Relaxed surfaces of BaSiAg2O4 (I222)

Miller indices refer to the conventional cell with roughly a = 5.7 Å, b = 6.0 Å, c = 7.0 Å. A slab's termination, or an adsorbate's site, needn't be the most stable one. Unless it was free, the lattice is the bulk crystal's, which may come from another functional.

A (010) slab (6 Ag, 3 Ba, 12 O and 3 Si atoms), relaxed in r2SCAN:
24
Lattice="5.8061 0 0 0 6.9163 0 0 0 23.5874" pbc="T T F"
O 0.837 2.326 8.013
O 4.969 4.59 8.013
Ag 2.85 2.104 8.746
Ag 2.956 4.812 8.746
Si 0 3.458 8.845
Ba 0 0 8.934
O 4.745 2.573 9.791
O 1.062 4.343 9.791
O 1.941 0.943 10.842
O 3.865 5.973 10.842
Si 2.903 0 11.794
Ag 0 1.557 11.794
Ba 2.903 3.458 11.794
Ag 0 5.359 11.794
O 3.865 0.943 12.746
O 1.941 5.973 12.746
O 1.062 2.573 13.796
O 4.745 4.343 13.796
Ba 0 0 14.654
Si 0 3.458 14.743
Ag 2.956 2.104 14.842
Ag 2.85 4.812 14.842
O 4.969 2.326 15.574
O 0.837 4.59 15.574

A (100) slab with CO added as an adsorbate (12 Ag, 6 Ba, 1 C, 25 O and 6 Si atoms), relaxed in r2SCAN with the first 28 atoms held:
50
Lattice="5.8061 6.9163 0 -5.8061 6.9163 0 0 0 23.5874" pbc="T T F"
O 0.837 2.326 6.763
O -0.837 4.59 6.763
O 0.837 9.242 6.763
O -0.837 11.507 6.763
Ag -2.85 4.812 7.496
Ag 2.956 4.812 7.496
Ag -2.956 9.021 7.496
Ag 2.85 9.021 7.496
Si 0 3.458 7.595
Si 0 10.374 7.595
Ba 0 0 7.684
Ba 0 6.916 7.684
O -1.062 2.573 8.541
O 1.062 4.343 8.541
O -1.062 9.489 8.541
O 1.062 11.26 8.541
O -1.941 5.973 9.592
O 3.865 5.973 9.592
O -3.865 7.86 9.592
O 1.941 7.86 9.592
Ag 0 1.557 10.544
Ba -2.903 3.458 10.544
Ba 2.903 3.458 10.544
Ag 0 5.359 10.544
Si -2.903 6.916 10.544
Si 2.903 6.916 10.544
Ag 0 8.473 10.544
Ag 0 12.276 10.544
O -3.854 5.964 11.492
O 1.949 5.96 11.494
O -1.953 7.869 11.492
O 3.857 7.872 11.494
O 1.107 2.638 12.511
O -1.109 4.278 12.511
O 1.041 9.448 12.572
O -1.042 11.301 12.57
Ba -5.565 6.914 13.405
Ba -0.243 6.92 13.405
Si -0.001 3.459 13.463
Si -0.001 10.375 13.497
Ag 2.856 5.272 13.629
Ag 2.949 8.564 13.63
Ag -2.924 4.476 13.674
Ag -2.884 9.36 13.675
O -0.784 2.29 14.281
O 0.784 4.628 14.279
O -0.889 9.296 14.354
O 0.886 11.454 14.354
C 2.908 6.917 15.047
O 2.914 6.919 16.188

A (100) slab with CO added as an adsorbate (12 Ag, 6 Ba, 1 C, 25 O and 6 Si atoms), relaxed in r2SCAN with the first 28 atoms held:
50
Lattice="5.8061 6.9163 0 -5.8061 6.9163 0 0 0 23.5874" pbc="T T F"
O 0.837 2.326 6.763
O -0.837 4.59 6.763
O 0.837 9.242 6.763
O -0.837 11.507 6.763
Ag -2.85 4.812 7.496
Ag 2.956 4.812 7.496
Ag -2.956 9.021 7.496
Ag 2.85 9.021 7.496
Si 0 3.458 7.595
Si 0 10.374 7.595
Ba 0 0 7.684
Ba 0 6.916 7.684
O -1.062 2.573 8.541
O 1.062 4.343 8.541
O -1.062 9.489 8.541
O 1.062 11.26 8.541
O -1.941 5.973 9.592
O 3.865 5.973 9.592
O -3.865 7.86 9.592
O 1.941 7.86 9.592
Ag 0 1.557 10.544
Ba -2.903 3.458 10.544
Ba 2.903 3.458 10.544
Ag 0 5.359 10.544
Si -2.903 6.916 10.544
Si 2.903 6.916 10.544
Ag 0 8.473 10.544
Ag 0 12.276 10.544
O 1.963 5.945 11.482
O -3.879 5.967 11.479
O -1.941 7.873 11.484
O 3.842 7.873 11.496
O 0.953 2.58 12.478
O -1.05 4.418 12.53
O 1.034 9.519 12.649
O -1.103 11.178 12.686
Ba 0.213 6.834 13.396
Ba 5.627 6.983 13.432
Si -0.041 3.486 13.468
Ag -2.883 5.12 13.594
Ag -3.154 8.823 13.637
Si 0.1 10.506 13.576
Ag 2.872 4.616 13.747
Ag 2.904 9.264 13.714
O -0.894 2.398 14.334
O 0.845 4.557 14.323
O 0.896 11.689 14.315
O -0.482 9.438 14.758
C -1.56 8.594 14.913
O -1.354 7.603 15.597

A (100) slab (12 Ag, 6 Ba, 24 O and 6 Si atoms), relaxed in r2SCAN with the first 28 atoms held:
48
Lattice="5.8061 6.9163 0 -5.8061 6.9163 0 0 0 23.5874" pbc="T T F"
O 0.837 2.326 6.763
O -0.837 4.59 6.763
O 0.837 9.242 6.763
O -0.837 11.507 6.763
Ag -2.85 4.812 7.496
Ag 2.956 4.812 7.496
Ag -2.956 9.021 7.496
Ag 2.85 9.021 7.496
Si 0 3.458 7.595
Si 0 10.374 7.595
Ba 0 0 7.684
Ba 0 6.916 7.684
O -1.062 2.573 8.541
O 1.062 4.343 8.541
O -1.062 9.489 8.541
O 1.062 11.26 8.541
O -1.941 5.973 9.592
O 3.865 5.973 9.592
O -3.865 7.86 9.592
O 1.941 7.86 9.592
Ag 0 1.557 10.544
Ba -2.903 3.458 10.544
Ba 2.903 3.458 10.544
Ag 0 5.359 10.544
Si -2.903 6.916 10.544
Si 2.903 6.916 10.544
Ag 0 8.473 10.544
Ag 0 12.276 10.544
O -3.865 5.974 11.495
O 1.942 5.972 11.496
O -1.941 7.859 11.495
O 3.864 7.86 11.496
O 1.062 2.574 12.546
O -1.064 4.342 12.546
O 1.061 9.488 12.546
O -1.062 11.26 12.544
Ba 0 0.001 13.401
Ba -0.002 6.917 13.401
Si -0.001 3.459 13.493
Si -0.001 10.375 13.493
Ag -2.957 4.811 13.592
Ag 2.85 4.82 13.598
Ag -2.851 9.024 13.593
Ag 2.955 9.016 13.599
O -0.836 2.326 14.326
O 0.835 4.592 14.325
O -0.84 9.245 14.325
O 0.838 11.506 14.325
